Relaxed crystal structures

RuH (Fm-3m), relaxed in r2SCAN+rVV10:
{"group": "Fm-3m", "cell": {"a": 3.959}, "sites": [["Ru", "4a", 0, 0, 0], ["H", "4b", 0.5, 0.5, 0.5]]}

LiRuGa2 (Fm-3m), relaxed in r2SCAN+rVV10:
{"group": "Fm-3m", "cell": {"a": 5.982}, "sites": [["Ru", "4a", 0, 0, 0], ["Li", "4b", 0.5, 0.5, 0.5], ["Ga", "8c", 0.25, 0.25, 0.25]]}

Sc2RuAl (Fm-3m), relaxed in r2SCAN+rVV10:
{"group": "Fm-3m", "cell": {"a": 6.55}, "sites": [["Ru", "4a", 0, 0, 0], ["Al", "4b", 0.5, 0.5, 0.5], ["Sc", "8c", 0.25, 0.25, 0.25]]}

LiLa2Ru (Fm-3m), relaxed in r2SCAN+rVV10:
{"group": "Fm-3m", "cell": {"a": 7.238}, "sites": [["Ru", "4a", 0, 0, 0], ["Li", "4b", 0.5, 0.5, 0.5], ["La", "8c", 0.25, 0.25, 0.25]]}

Ca2RuPd (Fm-3m), relaxed in r2SCAN+rVV10:
{"group": "Fm-3m", "cell": {"a": 6.828}, "sites": [["Ru", "4a", 0, 0, 0], ["Pd", "4b", 0.5, 0.5, 0.5], ["Ca", "8c", 0.25, 0.25, 0.25]]}

CaRu (P4/mmm), relaxed in r2SCAN+rVV10:
{"group": "P4/mmm", "cell": {"a": 2.99, "c": 4.379}, "sites": [["Ca", "1a", 0, 0, 0], ["Ru", "1d", 0.5, 0.5, 0.5]]}

Y2RuPd (Fm-3m), relaxed in r2SCAN+rVV10:
{"group": "Fm-3m", "cell": {"a": 6.852}, "sites": [["Ru", "4a", 0, 0, 0], ["Pd", "4b", 0.5, 0.5, 0.5], ["Y", "8c", 0.25, 0.25, 0.25]]}

LiSc2Ru (Fm-3m), relaxed in r2SCAN+rVV10:
{"group": "Fm-3m", "cell": {"a": 6.5}, "sites": [["Ru", "4a", 0, 0, 0], ["Li", "4b", 0.5, 0.5, 0.5], ["Sc", "8c", 0.25, 0.25, 0.25]]}

LiLu2Ru (Fm-3m), relaxed in r2SCAN+rVV10:
{"group": "Fm-3m", "cell": {"a": 6.731}, "sites": [["Ru", "4a", 0, 0, 0], ["Li", "4b", 0.5, 0.5, 0.5], ["Lu", "8c", 0.25, 0.25, 0.25]]}

LiY2Ru (Fm-3m), relaxed in r2SCAN+rVV10:
{"group": "Fm-3m", "cell": {"a": 6.927}, "sites": [["Ru", "4a", 0, 0, 0], ["Li", "4b", 0.5, 0.5, 0.5], ["Y", "8c", 0.25, 0.25, 0.25]]}

LiAc2Ru (Fm-3m), relaxed in r2SCAN:
{"group": "Fm-3m", "cell": {"a": 7.568}, "sites": [["Ru", "4a", 0, 0, 0], ["Li", "4b", 0.5, 0.5, 0.5], ["Ac", "8c", 0.25, 0.25, 0.25]]}

LiRuSn2 (Fm-3m), relaxed in r2SCAN:
{"group": "Fm-3m", "cell": {"a": 6.5}, "sites": [["Ru", "4a", 0, 0, 0], ["Li", "4b", 0.5, 0.5, 0.5], ["Sn", "8c", 0.25, 0.25, 0.25]]}

NaY2Ru (Fm-3m), relaxed in r2SCAN+rVV10:
{"group": "Fm-3m", "cell": {"a": 7.098}, "sites": [["Ru", "4a", 0, 0, 0], ["Na", "4b", 0.5, 0.5, 0.5], ["Y", "8c", 0.25, 0.25, 0.25]]}

LiY2Ru (P4/mmm), relaxed in r2SCAN+rVV10:
{"group": "P4/mmm", "cell": {"a": 3.413, "c": 8.08}, "sites": [["Ru", "1a", 0, 0, 0], ["Li", "1b", 0, 0, 0.5], ["Y", "2h", 0.5, 0.5, 0.2025]]}

LiY2Ru (Amm2), relaxed in r2SCAN+rVV10:
{"group": "Amm2", "cell": {"a": 4.627, "b": 3.607, "c": 10.407}, "sites": [["Y", "2a", 0, 0, 0.135], ["Ru", "2a", 0, 0, 0.4144], ["Y", "2b", 0.5, 0, 0.8527], ["Li", "2b", 0.5, 0, 0.5619]]}
